Relaxed structures: Fm-3m Pd(110) on I4/mcm Mo5Ge3(110)

6 cells of Pd(110) on 2 of Mo5Ge3(110), with [1-1-2] along [001]; the film is strained by +3.8% and +3.0% in the plane and −2.6% along its normal. The learned potential PET-MAD placed the film on the substrate, for up to three pairs of terminations. DFT then relaxed up to 6 Å on each side of the interface, with the rest of the substrate held and the rest of the film rigid, and the same atoms of each slab alone.

The interface (Ge24Mo40Pd54), relaxed in r2SCAN+rVV10:
118
Lattice="4.953 0 0 0 13.904 0 0 0 38.4" pbc="T T F"
Ge 3.707 0 6.712
Ge 1.23 6.952 6.712
Ge 0.009 3.472 7.478
Ge 2.486 10.424 7.478
Mo 2.499 2.094 7.723
Mo 2.456 4.859 7.726
Mo 0.022 9.046 7.723
Mo 4.932 11.812 7.726
Mo 0.116 1.089 8.639
Mo 4.838 5.86 8.647
Mo 2.593 8.041 8.639
Mo 2.361 12.812 8.647
Ge 2.513 1.117 10.035
Mo 1.221 3.487 9.973
Mo 3.731 3.465 9.969
Ge 2.438 5.838 10.035
Ge 0.037 8.069 10.035
Mo 1.254 10.416 9.969
Mo 3.698 10.439 9.973
Ge 4.915 12.79 10.035
Mo 0.002 1.069 11.356
Mo 4.948 5.884 11.356
Mo 2.479 8.021 11.356
Mo 2.471 12.836 11.356
Ge 0 3.476 12.326
Ge 2.477 10.428 12.326
Mo 2.477 2.135 12.408
Mo 2.477 4.817 12.408
Mo 0 9.087 12.408
Mo 0 11.769 12.408
Ge 1.238 0 13.467
Ge 3.715 0 13.467
Ge 1.238 6.952 13.467
Ge 3.715 6.952 13.467
Mo 0 2.135 14.526
Mo 0 4.817 14.526
Mo 2.477 9.087 14.526
Mo 2.477 11.769 14.526
Ge 2.477 3.476 14.607
Ge 0 10.428 14.607
Mo 2.513 1.075 15.607
Mo 2.44 5.878 15.604
Mo 4.921 8.025 15.598
Mo 0.032 12.834 15.601
Mo 1.239 3.473 16.916
Mo 3.717 3.478 16.912
Ge 4.884 5.84 16.939
Ge 2.419 8.074 16.933
Ge 2.531 12.784 16.933
Ge 0.07 1.114 16.95
Mo 1.226 10.436 16.963
Mo 3.721 10.422 16.958
Mo 2.616 1.067 18.3
Mo 2.342 5.881 18.293
Mo 4.854 8.089 18.274
Mo 0.092 12.759 18.28
Ge 2.485 3.482 19.232
Mo 0.037 2.157 19.276
Mo 4.917 4.789 19.254
Mo 2.382 9.129 19.259
Mo 2.573 11.728 19.256
Ge 4.942 10.414 19.474
Ge 1.404 0.23 20.422
Ge 3.549 6.667 20.445
Pd 1.008 7.131 20.593
Pd 3.955 13.696 20.634
Pd 3.08 2.26 21.192
Pd 1.775 4.63 21.211
Pd 4.001 8.986 21.294
Pd 0.932 11.804 21.286
Pd 0.589 2.21 22.243
Pd 4.271 4.663 22.245
Pd 1.463 9.328 22.27
Pd 3.464 11.468 22.271
Pd 2.691 6.889 22.649
Pd 2.199 13.899 22.645
Pd 0.198 6.935 23.712
Pd 4.693 13.842 23.712
Pd 3.214 2.327 23.817
Pd 1.665 4.551 23.823
Pd 3.558 9.217 23.896
Pd 1.35 11.566 23.893
Pd 0.744 2.254 25.058
Pd 4.141 4.616 25.059
Pd 0.942 9.187 25.093
Pd 3.962 11.591 25.095
Pd 2.535 6.88 25.209
Pd 2.36 13.898 25.207
Pd 3.275 2.275 26.487
Pd 1.624 4.592 26.487
Pd 4.926 6.91 26.487
Pd 3.275 9.227 26.487
Pd 1.624 11.545 26.487
Pd 4.926 13.862 26.487
Pd 0.801 2.274 27.799
Pd 4.103 4.592 27.799
Pd 2.452 6.909 27.799
Pd 0.801 9.226 27.799
Pd 4.103 11.544 27.799
Pd 2.452 13.861 27.799
Pd 3.281 2.271 29.119
Pd 1.63 4.589 29.119
Pd 4.932 6.906 29.119
Pd 3.281 9.223 29.119
Pd 1.63 11.541 29.119
Pd 4.932 13.858 29.119
Pd 0.806 2.274 30.523
Pd 4.108 4.591 30.523
Pd 2.457 6.909 30.523
Pd 0.806 9.226 30.523
Pd 4.108 11.543 30.523
Pd 2.457 13.861 30.523
Pd 3.284 2.276 31.71
Pd 1.633 4.594 31.71
Pd 4.935 6.911 31.71
Pd 3.284 9.228 31.71
Pd 1.633 11.546 31.71
Pd 4.935 13.863 31.71

The strained slab of Fm-3m Pd(110) alone (Pd54), relaxed in r2SCAN+rVV10:
54
Lattice="4.953 0 0 0 13.904 0 0 0 24" pbc="T T F"
Pd 3.27 2.277 6.8
Pd 1.619 4.594 6.8
Pd 4.921 6.912 6.8
Pd 3.27 9.229 6.8
Pd 1.619 11.546 6.8
Pd 4.921 13.864 6.8
Pd 0.793 2.277 7.945
Pd 4.095 4.594 7.945
Pd 2.444 6.912 7.945
Pd 0.793 9.229 7.945
Pd 4.095 11.546 7.945
Pd 2.444 13.864 7.945
Pd 3.268 2.277 9.376
Pd 1.617 4.594 9.376
Pd 4.919 6.912 9.376
Pd 3.268 9.229 9.376
Pd 1.617 11.546 9.376
Pd 4.919 13.864 9.376
Pd 0.791 2.277 10.668
Pd 4.093 4.594 10.668
Pd 2.442 6.912 10.668
Pd 0.791 9.229 10.668
Pd 4.093 11.546 10.668
Pd 2.442 13.864 10.668
Pd 3.268 2.276 12.009
Pd 1.617 4.594 12.009
Pd 4.919 6.911 12.009
Pd 3.268 9.228 12.009
Pd 1.617 11.546 12.009
Pd 4.919 13.863 12.009
Pd 0.794 2.276 13.32
Pd 4.096 4.593 13.32
Pd 2.445 6.91 13.32
Pd 0.794 9.227 13.32
Pd 4.096 11.545 13.32
Pd 2.445 13.862 13.32
Pd 3.274 2.273 14.641
Pd 1.623 4.59 14.641
Pd 4.925 6.907 14.641
Pd 3.274 9.225 14.641
Pd 1.623 11.542 14.641
Pd 4.925 13.859 14.641
Pd 0.799 2.275 16.044
Pd 4.101 4.593 16.044
Pd 2.45 6.91 16.044
Pd 0.799 9.227 16.044
Pd 4.101 11.545 16.044
Pd 2.45 13.862 16.044
Pd 3.277 2.277 17.231
Pd 1.626 4.595 17.231
Pd 4.928 6.912 17.231
Pd 3.277 9.23 17.231
Pd 1.626 11.547 17.231
Pd 4.928 13.864 17.231

The interface (Ge24Mo40Pd54), relaxed in r2SCAN+rVV10:
118
Lattice="4.953 0 0 0 13.904 0 0 0 38.4" pbc="T T F"
Ge 1.234 -0.001 6.749
Ge 3.71 6.951 6.749
Ge 3.71 0.004 6.754
Ge 1.233 6.956 6.754
Ge 0.006 3.475 7.715
Ge 2.482 10.427 7.715
Mo 2.476 2.094 7.87
Mo 2.477 4.859 7.87
Mo 0 9.046 7.87
Mo 0.001 11.811 7.87
Mo 4.951 1.11 8.852
Mo 0.002 5.843 8.857
Mo 2.475 8.062 8.852
Mo 2.478 12.795 8.857
Ge 2.473 1.118 10.216
Mo 1.224 3.477 10.192
Mo 3.725 3.475 10.19
Ge 2.478 5.837 10.215
Ge 4.95 8.07 10.216
Mo 1.249 10.427 10.19
Mo 3.701 10.429 10.192
Ge 0.001 12.789 10.215
Mo 4.951 1.07 11.568
Mo 0 5.882 11.567
Mo 2.475 8.022 11.568
Mo 2.476 12.834 11.567
Ge 0 3.476 12.529
Ge 2.477 10.428 12.529
Mo 2.477 2.135 12.61
Mo 2.477 4.817 12.61
Mo 0 9.087 12.61
Mo 0 11.769 12.61
Ge 1.238 0 13.669
Ge 3.715 0 13.669
Ge 1.238 6.952 13.669
Ge 3.715 6.952 13.669
Mo 4.949 2.156 14.732
Mo 2.472 11.754 14.726
Mo 4.95 4.821 14.765
Mo 2.473 9.065 14.77
Ge 0.003 10.411 14.816
Ge 2.469 3.496 14.85
Mo 4.921 12.815 15.749
Mo 2.456 1.075 15.759
Mo 2.484 5.917 15.809
Mo 0.028 8.016 15.802
Ge 4.909 1.098 17.053
Ge 0.011 5.817 17.143
Ge 2.423 12.789 17.088
Mo 1.263 3.457 17.245
Mo 3.712 3.471 17.227
Ge 2.508 8.095 17.197
Mo 1.235 10.442 17.184
Mo 3.732 10.433 17.162
Mo 2.467 5.825 18.442
Mo 4.849 12.812 18.424
Mo 2.429 1.064 18.468
Mo 0.052 8.063 18.454
Mo 0.117 2.03 19.365
Mo 2.643 11.783 19.413
Mo 4.887 5.029 19.53
Mo 2.354 9.127 19.55
Ge 4.927 10.436 19.678
Ge 2.606 3.354 19.804
Pd 1.1 13.489 20.561
Pd 3.956 7.351 20.698
Pd 3.557 0.672 20.991
Pd 2.066 5.534 21.097
Pd 0.54 3.297 21.406
Pd 1.448 10.94 21.574
Pd 3.783 9.762 21.776
Pd 1.377 8.094 21.989
Pd 3.025 3.157 22.348
Pd 4.63 5.566 22.446
Pd 4.234 12.38 22.369
Pd 1.15 1.017 22.604
Pd 3.742 7.83 23.658
Pd 1.91 12.504 23.729
Pd 3.649 0.862 23.763
Pd 2.106 5.555 23.759
Pd 0.411 3.262 23.921
Pd 0.408 10.131 23.86
Pd 1.241 7.829 25.003
Pd 2.876 10.148 24.976
Pd 2.868 3.207 25.086
Pd 4.515 5.564 25.118
Pd 4.456 12.472 25.08
Pd 1.193 0.874 25.177
Pd 3.676 0.886 26.452
Pd 0.374 3.203 26.452
Pd 2.025 5.521 26.452
Pd 3.676 7.838 26.452
Pd 0.374 10.155 26.452
Pd 2.025 12.473 26.452
Pd 1.202 0.887 27.764
Pd 2.853 3.204 27.764
Pd 4.503 5.521 27.764
Pd 1.202 7.839 27.764
Pd 2.853 10.156 27.764
Pd 4.503 12.474 27.764
Pd 3.682 0.89 29.084
Pd 0.38 3.207 29.084
Pd 2.03 5.524 29.084
Pd 3.682 7.842 29.084
Pd 0.38 10.159 29.084
Pd 2.03 12.477 29.084
Pd 1.207 0.887 30.487
Pd 2.858 3.204 30.487
Pd 4.509 5.522 30.487
Pd 1.207 7.839 30.487
Pd 2.858 10.156 30.487
Pd 4.509 12.474 30.487
Pd 3.685 0.885 31.674
Pd 0.383 3.202 31.674
Pd 2.034 5.519 31.674
Pd 3.685 7.837 31.674
Pd 0.383 10.154 31.674
Pd 2.034 12.472 31.674

The interface (Ge24Mo40Pd54), relaxed in r2SCAN+rVV10:
118
Lattice="4.953 0 0 0 13.904 0 0 0 38.4" pbc="T T F"
Ge 0.007 3.475 6.873
Ge 2.484 10.427 6.873
Mo 2.48 2.276 7.153
Mo 2.482 4.679 7.154
Mo 0.003 9.228 7.153
Mo 0.005 11.631 7.154
Mo 0.002 1.153 8.05
Mo 0.003 5.801 8.054
Mo 2.479 8.105 8.05
Mo 2.479 12.754 8.054
Mo 1.224 3.477 9.335
Mo 3.724 3.475 9.336
Mo 1.247 10.427 9.336
Mo 3.701 10.429 9.335
Ge 2.473 1.099 9.363
Ge 2.476 5.855 9.363
Ge 4.949 8.051 9.363
Ge 0 12.807 9.363
Mo 4.951 1.083 10.693
Mo 0.001 5.869 10.692
Mo 2.474 8.035 10.693
Mo 2.477 12.821 10.692
Mo 2.477 2.139 11.743
Ge 4.952 3.477 11.697
Mo 2.477 4.812 11.744
Mo 0 9.091 11.743
Ge 2.475 10.429 11.697
Mo 0 11.765 11.744
Ge 1.238 0 12.819
Ge 3.715 0 12.819
Ge 1.238 6.952 12.819
Ge 3.715 6.952 12.819
Mo 0 2.135 13.879
Mo 0 4.817 13.879
Mo 2.477 9.087 13.879
Mo 2.477 11.769 13.879
Ge 2.477 3.476 13.96
Ge 0 10.428 13.96
Mo 2.457 1.072 14.907
Mo 2.471 5.88 14.942
Mo 0.006 8.024 14.942
Mo 0.02 12.832 14.907
Ge 4.912 1.126 16.256
Mo 1.251 3.501 16.316
Mo 3.7 3.492 16.325
Ge 4.94 5.841 16.292
Ge 2.49 8.062 16.292
Mo 1.226 10.402 16.316
Mo 3.729 10.411 16.325
Ge 2.517 12.777 16.256
Mo 2.374 1.172 17.573
Mo 0.101 12.731 17.573
Mo 2.424 5.843 17.662
Mo 0.053 8.059 17.662
Mo 0.037 2.208 18.604
Mo 0.033 4.802 18.647
Mo 2.446 9.1 18.647
Mo 2.441 11.694 18.604
Ge 2.537 3.454 18.88
Ge 4.893 10.448 18.88
Ge 3.714 -0.001 19.324
Ge 3.716 6.95 19.598
Ge 1.237 13.902 19.816
Ge 1.24 6.955 19.996
Pd 2.821 5.147 20.769
Pd 4.603 8.755 20.771
Pd 0.909 3.38 20.87
Pd 1.565 10.521 20.87
Pd 4.53 1.166 21.194
Pd 2.898 12.735 21.193
Pd 0.29 5.844 22.058
Pd 2.182 8.059 22.062
Pd 2.036 1.195 22.346
Pd 0.438 12.706 22.345
Pd 3.661 3.388 22.432
Pd 3.764 10.514 22.434
Pd 1.192 3.522 23.613
Pd 2.844 5.8 23.568
Pd 4.58 8.099 23.569
Pd 1.279 10.378 23.613
Pd 4.525 1.14 23.768
Pd 2.9 12.76 23.768
Pd 0.385 5.803 24.903
Pd 2.085 8.094 24.904
Pd 2.043 1.186 25.01
Pd 3.684 3.503 25.027
Pd 3.739 10.394 25.028
Pd 0.428 12.711 25.009
Pd 4.537 1.155 26.338
Pd 1.235 3.472 26.338
Pd 2.886 5.79 26.338
Pd 4.537 8.107 26.338
Pd 1.235 10.424 26.338
Pd 2.886 12.742 26.338
Pd 2.063 1.156 27.65
Pd 3.714 3.473 27.65
Pd 0.412 5.79 27.65
Pd 2.063 8.108 27.65
Pd 3.714 10.425 27.65
Pd 0.412 12.743 27.65
Pd 4.543 1.159 28.97
Pd 1.241 3.476 28.97
Pd 2.892 5.793 28.97
Pd 4.543 8.111 28.97
Pd 1.241 10.428 28.97
Pd 2.892 12.745 28.97
Pd 2.068 1.156 30.374
Pd 3.72 3.473 30.374
Pd 0.417 5.791 30.374
Pd 2.068 8.108 30.374
Pd 3.72 10.425 30.374
Pd 0.417 12.743 30.374
Pd 4.546 1.154 31.561
Pd 1.244 3.471 31.561
Pd 2.895 5.788 31.561
Pd 4.546 8.106 31.561
Pd 1.244 10.423 31.561
Pd 2.895 12.74 31.561
